Relaxed structures: Pnma LaGaO3(100) on Pnma GdGaO3(001)

1 cell of LaGaO3(100) on 1 of GdGaO3(001), with [001] along [100]; the film is strained by +0.3% and −2.5% in the plane and +1.0% along its normal. The learned potential PET-MAD placed the film on the substrate, for up to three pairs of terminations. DFT then relaxed up to 6 Å on each side of the interface, with the rest of the substrate held and the rest of the film rigid, and the same atoms of each slab alone.

The interface (28 Ga, 14 Gd, 14 La and 84 O atoms), relaxed in r2SCAN+rVV10:
140
Lattice="5.5285 0 0 0 7.5784 0 0 0 50.4" pbc="T T F"
O 1.831 0.176 6.737
O 1.833 3.613 6.734
O 0.12 5.685 7.152
Gd 2.924 1.897 7.507
Gd 2.43 5.685 7.542
Ga 0.165 3.82 7.638
Ga 0.165 7.55 7.641
O 5.217 1.896 7.821
O 3.902 4.176 8.588
O 3.904 7.19 8.588
O 1.075 4.144 9.298
O 1.078 7.218 9.297
O 2.538 1.894 9.651
Gd 5.154 5.683 10.075
Ga 2.778 3.797 10.197
Ga 2.779 7.571 10.196
Gd 0.343 1.895 10.307
O 2.974 5.684 10.758
O 4.409 0.439 11.252
O 4.408 3.35 11.253
O 1.659 0.392 11.788
O 1.659 3.397 11.788
O 0.166 5.684 12.308
Gd 3.112 1.895 12.747
Ga 0 0 12.835
Ga 0 3.789 12.835
Gd 2.416 5.684 12.924
O 5.362 1.895 13.363
O 3.869 4.181 13.883
O 3.869 7.186 13.883
O 1.105 4.181 14.431
O 1.105 7.186 14.431
O 2.598 1.895 14.951
Gd 5.181 5.684 15.39
Ga 2.764 0 15.478
Ga 2.764 3.789 15.478
Gd 0.348 1.895 15.566
O 2.93 5.684 16.005
O 4.423 0.392 16.525
O 4.423 3.397 16.525
O 1.659 0.392 17.073
O 1.659 3.397 17.073
O 0.166 5.684 17.593
Gd 3.112 1.895 18.032
Ga 0 0 18.121
Ga 0 3.789 18.121
Gd 2.416 5.684 18.209
O 5.362 1.895 18.648
O 3.872 4.181 19.167
O 3.872 7.186 19.167
O 1.106 4.179 19.707
O 1.107 7.189 19.707
O 2.604 1.895 20.237
Gd 5.179 5.684 20.664
Ga 2.764 3.791 20.755
Ga 2.764 7.576 20.755
Gd 0.351 1.895 20.858
O 2.929 5.684 21.29
O 4.418 0.372 21.804
O 4.418 3.417 21.804
O 1.671 0.385 22.336
O 1.671 3.404 22.337
O 0.181 5.683 22.881
Gd 3.097 1.895 23.328
Ga 0.005 3.8 23.371
Ga 0.005 7.567 23.371
Gd 2.465 5.683 23.513
O 5.38 1.895 23.825
O 3.904 4.127 24.504
O 3.903 7.24 24.504
O 1.142 4.121 24.931
O 1.143 7.246 24.932
O 2.73 1.894 25.618
Ga 2.714 0.009 26.072
Ga 2.714 3.78 26.073
La 5.319 5.684 26.139
La 0.084 1.894 26.167
O 2.734 5.684 26.482
O 4.241 0.167 27.34
O 4.242 3.622 27.34
O 1.49 0.332 27.617
O 1.49 3.457 27.617
O 0.209 5.683 28.68
Ga 5.519 0.047 28.869
Ga 5.518 3.742 28.869
La 2.69 5.684 28.865
La 2.811 1.894 28.97
O 5.226 1.895 29.182
O 4.038 4.105 30.129
O 4.039 7.262 30.13
O 1.299 0.134 30.368
O 1.298 3.655 30.367
La 0.001 5.683 31.514
Ga 2.785 0 31.638
O 3.167 1.894 31.581
Ga 2.784 3.789 31.637
O 2.402 5.684 31.694
La 0.041 1.895 31.761
O 4.301 4.051 32.884
O 4.304 7.316 32.884
O 1.54 0.262 33.164
O 1.537 3.526 33.162
La 2.804 5.683 34.287
Ga 0.02 0 34.409
O 5.166 1.894 34.354
Ga 0.021 3.789 34.41
La 2.764 1.895 34.533
O 0.402 5.683 34.465
O 4.031 4.052 35.656
O 4.03 7.315 35.656
O 1.265 0.261 35.936
O 1.268 3.528 35.934
O 3.167 1.894 37.125
La 0.001 5.683 37.059
Ga 2.785 0 37.182
Ga 2.784 3.789 37.182
O 2.402 5.684 37.238
La 0.041 1.895 37.305
O 4.301 4.051 38.428
O 4.304 7.316 38.429
O 1.522 0.289 38.7
O 1.52 3.498 38.699
La 2.791 5.684 39.785
O 0.389 5.683 39.945
O 5.207 1.895 40.022
Ga 0.032 3.802 39.965
Ga 0.033 7.566 39.965
La 2.712 1.894 40.14
O 3.991 4.047 41.103
O 3.992 7.317 41.103
O 1.304 0.175 41.544
O 1.306 3.614 41.546
La 0.029 5.685 42.638
Ga 2.98 3.863 42.713
Ga 2.982 7.505 42.714
O 2.894 1.892 42.756
La 5.46 1.896 42.812
O 2.406 5.684 42.986
O 4.595 3.853 43.72
O 4.598 7.513 43.721

The strained slab of Pnma LaGaO3(100) alone (14 Ga, 14 La and 42 O atoms), relaxed in r2SCAN+rVV10:
70
Lattice="5.5285 0 0 0 7.5784 0 0 0 32" pbc="T T F"
O 0.977 0.063 6.705
O 0.978 3.725 6.705
O 3.147 1.894 7.454
La 0.067 5.683 7.556
O 2.683 5.683 7.644
Ga 2.587 0.066 7.705
Ga 2.588 3.722 7.705
La 0.004 1.894 7.776
O 4.263 3.962 8.846
O 4.263 7.405 8.846
O 1.579 0.258 9.318
O 1.579 3.53 9.318
La 2.839 5.683 10.272
Ga 0.009 0.009 10.447
Ga 0.009 3.78 10.447
O 0.355 5.684 10.382
O 5.181 1.894 10.459
La 2.784 1.894 10.624
O 4.032 4.075 11.684
O 4.032 7.292 11.684
O 1.25 0.242 12.002
O 1.25 3.546 12.001
La 5.526 5.683 13.099
Ga 2.782 0 13.222
O 3.163 1.894 13.166
Ga 2.78 3.789 13.222
La 0.037 1.894 13.345
O 2.399 5.684 13.278
O 4.297 4.051 14.468
O 4.3 7.316 14.469
O 1.536 0.262 14.749
O 1.534 3.526 14.746
O 5.163 1.894 15.938
La 2.801 5.683 15.871
Ga 0.016 0 15.993
Ga 0.017 3.789 15.995
O 0.399 5.683 16.049
La 2.761 1.895 16.117
O 4.027 4.052 17.241
O 4.027 7.315 17.241
O 1.261 0.261 17.52
O 1.264 3.528 17.519
La 5.526 5.683 18.643
O 3.163 1.894 18.71
Ga 2.782 0 18.766
Ga 2.78 3.789 18.766
O 2.399 5.684 18.823
La 0.037 1.894 18.889
O 4.297 4.051 20.012
O 4.3 7.316 20.013
O 1.519 0.289 20.285
O 1.516 3.498 20.283
La 2.788 5.684 21.369
Ga 0.028 3.802 21.549
O 0.385 5.683 21.53
Ga 0.029 7.566 21.549
O 5.203 1.894 21.606
La 2.708 1.894 21.725
O 3.987 4.047 22.688
O 3.989 7.317 22.688
O 1.301 0.175 23.129
O 1.303 3.614 23.131
La 0.025 5.685 24.223
O 2.891 1.892 24.34
Ga 2.977 3.863 24.297
Ga 2.978 7.505 24.298
La 5.456 1.896 24.397
O 2.402 5.684 24.571
O 4.591 3.853 25.305
O 4.594 7.513 25.305

The interface (28 Ga, 14 Gd, 14 La and 84 O atoms), relaxed in r2SCAN+rVV10:
140
Lattice="5.5285 0 0 0 7.5784 0 0 0 50.4" pbc="T T F"
O 1.831 0.176 6.709
O 1.833 3.613 6.706
O 0.12 5.685 7.124
Gd 2.924 1.897 7.479
Gd 2.43 5.685 7.514
Ga 0.165 3.82 7.61
Ga 0.165 7.55 7.613
O 5.217 1.896 7.793
O 3.902 4.176 8.56
O 3.904 7.19 8.56
O 1.075 4.144 9.27
O 1.078 7.218 9.269
O 2.538 1.894 9.623
Gd 5.154 5.683 10.047
Ga 2.778 3.797 10.169
Ga 2.779 7.571 10.168
Gd 0.343 1.895 10.279
O 2.974 5.684 10.73
O 4.409 0.439 11.224
O 4.408 3.35 11.225
O 1.659 0.392 11.76
O 1.659 3.397 11.76
O 0.166 5.684 12.28
Gd 3.112 1.895 12.719
Ga 0 0 12.807
Ga 0 3.789 12.807
Gd 2.416 5.684 12.896
O 5.362 1.895 13.335
O 3.869 4.181 13.855
O 3.869 7.186 13.855
O 1.105 4.181 14.403
O 1.105 7.186 14.403
O 2.598 1.895 14.923
Ga 2.764 0 15.45
Ga 2.764 3.789 15.45
Gd 5.181 5.684 15.362
Gd 0.348 1.895 15.538
O 2.93 5.684 15.977
O 4.423 0.392 16.497
O 4.423 3.397 16.497
O 1.659 0.392 17.045
O 1.659 3.397 17.045
O 0.166 5.684 17.565
Gd 3.112 1.895 18.004
Ga 0 0 18.093
Ga 0 3.789 18.093
Gd 2.416 5.684 18.181
O 5.362 1.895 18.62
O 3.872 4.181 19.139
O 3.872 7.186 19.139
O 1.107 4.179 19.679
O 1.107 7.189 19.679
O 2.605 1.895 20.209
Gd 5.179 5.684 20.636
Ga 2.764 3.792 20.727
Ga 2.764 7.576 20.727
Gd 0.351 1.895 20.83
O 2.929 5.684 21.262
O 4.418 0.373 21.776
O 4.418 3.417 21.776
O 1.671 0.386 22.308
O 1.671 3.404 22.309
O 0.181 5.684 22.853
Gd 3.098 1.895 23.3
Ga 0.006 3.801 23.343
Ga 0.006 7.568 23.343
Gd 2.466 5.684 23.486
O 5.381 1.895 23.797
O 3.904 4.128 24.476
O 3.904 7.241 24.476
O 1.143 4.122 24.903
O 1.143 7.247 24.903
O 2.73 1.896 25.59
Ga 2.715 0.01 26.044
Ga 2.714 3.781 26.044
La 0.084 1.896 26.139
La 5.319 5.685 26.11
O 2.735 5.685 26.453
O 4.242 0.168 27.312
O 4.242 3.624 27.312
O 1.49 0.333 27.589
O 1.491 3.459 27.588
O 0.209 5.685 28.652
Ga 5.519 0.048 28.841
Ga 5.519 3.743 28.841
La 2.691 5.685 28.837
La 2.812 1.896 28.942
O 5.227 1.895 29.153
O 4.039 4.107 30.102
O 4.04 7.263 30.102
O 1.299 0.136 30.34
O 1.3 3.656 30.338
La 0.001 5.685 31.486
Ga 2.786 0.002 31.609
O 3.167 1.896 31.553
Ga 2.784 3.79 31.609
La 0.041 1.896 31.732
O 2.403 5.685 31.666
O 4.301 4.053 32.856
O 4.304 7.318 32.856
O 1.54 0.264 33.136
O 1.538 3.528 33.133
O 5.167 1.896 34.326
La 2.804 5.685 34.258
Ga 0.02 0.001 34.38
Ga 0.021 3.791 34.382
O 0.403 5.685 34.436
La 2.765 1.896 34.504
O 4.031 4.053 35.628
O 4.031 7.317 35.628
O 1.265 0.262 35.908
O 1.268 3.529 35.906
La 0.001 5.685 37.03
O 3.167 1.896 37.097
Ga 2.786 0.002 37.153
Ga 2.784 3.79 37.153
O 2.403 5.685 37.21
La 0.041 1.896 37.276
O 4.301 4.053 38.4
O 4.304 7.318 38.4
O 1.482 3.516 38.568
O 1.549 0.281 38.7
Ga 0.022 0.007 39.903
O 5.235 1.904 39.92
Ga 0.042 3.828 39.913
La 2.817 5.629 39.861
La 2.776 1.912 40.004
O 0.402 5.731 39.967
O 3.971 7.415 41.044
O 1.524 3.616 41.125
O 4.236 4.022 41.341
O 1.298 0.233 41.645
La 5.521 5.754 42.638
Ga 2.972 0.013 42.674
La 5.428 1.977 42.682
O 2.994 2.028 42.814
Ga 2.418 3.822 42.764
O 2.592 5.694 42.796
O 0.795 3.794 43.747
O 4.557 7.559 43.691

The strained slab of Pnma LaGaO3(100) alone (14 Ga, 14 La and 42 O atoms), relaxed in r2SCAN+rVV10:
70
Lattice="5.5285 0 0 0 7.5784 0 0 0 32" pbc="T T F"
O 0.972 0.007 6.702
O 4.65 3.787 6.657
O 2.965 1.842 7.603
O 2.571 5.59 7.618
La 5.516 1.82 7.704
Ga 3.041 3.743 7.671
La 0.073 5.599 7.676
Ga 2.561 7.55 7.719
O 4.278 7.359 8.766
O 1.301 3.57 8.895
O 4.001 3.922 9.282
O 1.603 0.151 9.366
O 5.203 1.856 10.414
Ga 5.528 3.751 10.443
O 0.32 5.664 10.428
La 2.773 5.652 10.399
La 2.775 1.913 10.506
Ga 0.007 7.566 10.456
O 3.995 7.311 11.654
O 1.391 3.547 11.828
O 4.161 4.059 11.845
O 1.219 0.233 12.026
La 0 5.687 13.095
Ga 2.785 0.004 13.218
O 3.166 1.898 13.162
Ga 2.784 3.792 13.218
La 0.04 1.898 13.341
O 2.402 5.687 13.275
O 4.301 4.055 14.465
O 4.303 7.32 14.465
O 1.539 0.266 14.745
O 1.537 3.53 14.742
O 5.166 1.898 15.935
La 2.804 5.687 15.867
Ga 0.019 0.003 15.99
Ga 0.02 3.793 15.991
O 0.402 5.687 16.046
La 2.764 1.898 16.113
O 4.03 4.056 17.237
O 4.03 7.319 17.237
O 1.264 0.265 17.517
O 1.267 3.531 17.515
La 0 5.687 18.64
O 3.166 1.898 18.706
Ga 2.785 0.004 18.763
Ga 2.784 3.792 18.762
O 2.402 5.687 18.819
La 0.04 1.898 18.886
O 4.301 4.055 20.009
O 4.303 7.32 20.009
O 1.482 3.518 20.177
O 1.548 0.283 20.309
Ga 0.021 0.009 21.512
O 5.235 1.907 21.529
Ga 0.041 3.83 21.522
La 2.816 5.631 21.47
La 2.776 1.914 21.614
O 0.401 5.733 21.576
O 1.524 3.618 22.734
O 3.971 7.417 22.654
O 4.236 4.024 22.951
O 1.297 0.235 23.254
La 5.52 5.756 24.247
Ga 2.971 0.016 24.283
La 5.427 1.979 24.291
O 2.993 2.03 24.423
Ga 2.417 3.824 24.373
O 2.591 5.696 24.405
O 4.556 7.562 25.3
O 0.794 3.796 25.357
